Relaxed structures: MgCr2Te4

In MgCr2Te4, one Cr atom in 8 was replaced by Ti, Co or Zn. All runs used one cell of 28 atoms, in which the atoms and the lattice relaxed.

MgCr2Te4 (I41/amd), spin-polarized, relaxed in PBEsol:
{"group": "I4_1/amd", "origin": 2, "cell": {"a": 8.117, "c": 11.448}, "sites": [["Cr", "8c", 0, 0, 0], ["Mg", "4b", 0, 0.25, 0.375], ["Te", "16h", 0, 0.0282, 0.7636]]}

Ti substituting for Cr in MgCr2Te4 (I41/amd), 1 in 8, spin-polarized, relaxed in PBEsol:
{"group": "P2/m", "cell": {"a": 8.13, "b": 8.157, "c": 11.46, "beta": 90.42}, "sites": [["Cr", "1d", 0.5, 0, 0], ["Cr", "1f", 0, 0.5, 0.5], ["Cr", "1h", 0.5, 0.5, 0.5], ["Cr", "4o", 0.2493, 0.2503, 0.2506], ["Mg", "2m", 0.2527, 0, 0.6222], ["Mg", "2n", 0.254, 0.5, 0.8733], ["Te", "2m", 0.0264, 0, 0.2425], ["Te", "2m", 0.4703, 0, 0.2369], ["Te", "2n", 0.0274, 0.5, 0.2635], ["Te", "2n", 0.4696, 0.5, 0.2645], ["Te", "4o", 0.2502, 0.2796, 0.4865], ["Te", "4o", 0.2544, 0.2265, 0.0133], ["Ti", "1a", 0, 0, 0]]}

Co substituting for Cr in MgCr2Te4 (I41/amd), 1 in 8, spin-polarized, relaxed in PBEsol:
{"group": "P2/m", "cell": {"a": 8.076, "b": 8.077, "c": 11.39, "beta": 90.02}, "sites": [["Co", "1d", 0.5, 0, 0], ["Cr", "1a", 0, 0, 0], ["Cr", "1f", 0, 0.5, 0.5], ["Cr", "1h", 0.5, 0.5, 0.5], ["Cr", "4o", 0.2517, 0.249, 0.248], ["Mg", "2m", 0.2521, 0, 0.6278], ["Mg", "2n", 0.2527, 0.5, 0.878], ["Te", "2m", 0.0286, 0, 0.2363], ["Te", "2m", 0.4747, 0, 0.2255], ["Te", "2n", 0.0281, 0.5, 0.2606], ["Te", "2n", 0.4728, 0.5, 0.2632], ["Te", "4o", 0.2508, 0.2764, 0.4858], ["Te", "4o", 0.2613, 0.2131, 0.0116]]}

Zn substituting for Cr in MgCr2Te4 (I41/amd), 1 in 8, spin-polarized, relaxed in PBEsol:
{"group": "P2/m", "cell": {"a": 8.121, "b": 8.092, "c": 11.512, "beta": 90.2}, "sites": [["Cr", "1d", 0.5, 0, 0], ["Cr", "1f", 0, 0.5, 0.5], ["Cr", "1h", 0.5, 0.5, 0.5], ["Cr", "4o", 0.2528, 0.2501, 0.2512], ["Mg", "2m", 0.245, 0, 0.6227], ["Mg", "2n", 0.2528, 0.5, 0.8766], ["Te", "2m", 0.0326, 0, 0.2447], ["Te", "2m", 0.4764, 0, 0.2365], ["Te", "2n", 0.0283, 0.5, 0.2639], ["Te", "2n", 0.4746, 0.5, 0.2655], ["Te", "4o", 0.251, 0.2788, 0.4858], ["Te", "4o", 0.2564, 0.2265, 0.0172], ["Zn", "1a", 0, 0, 0]]}
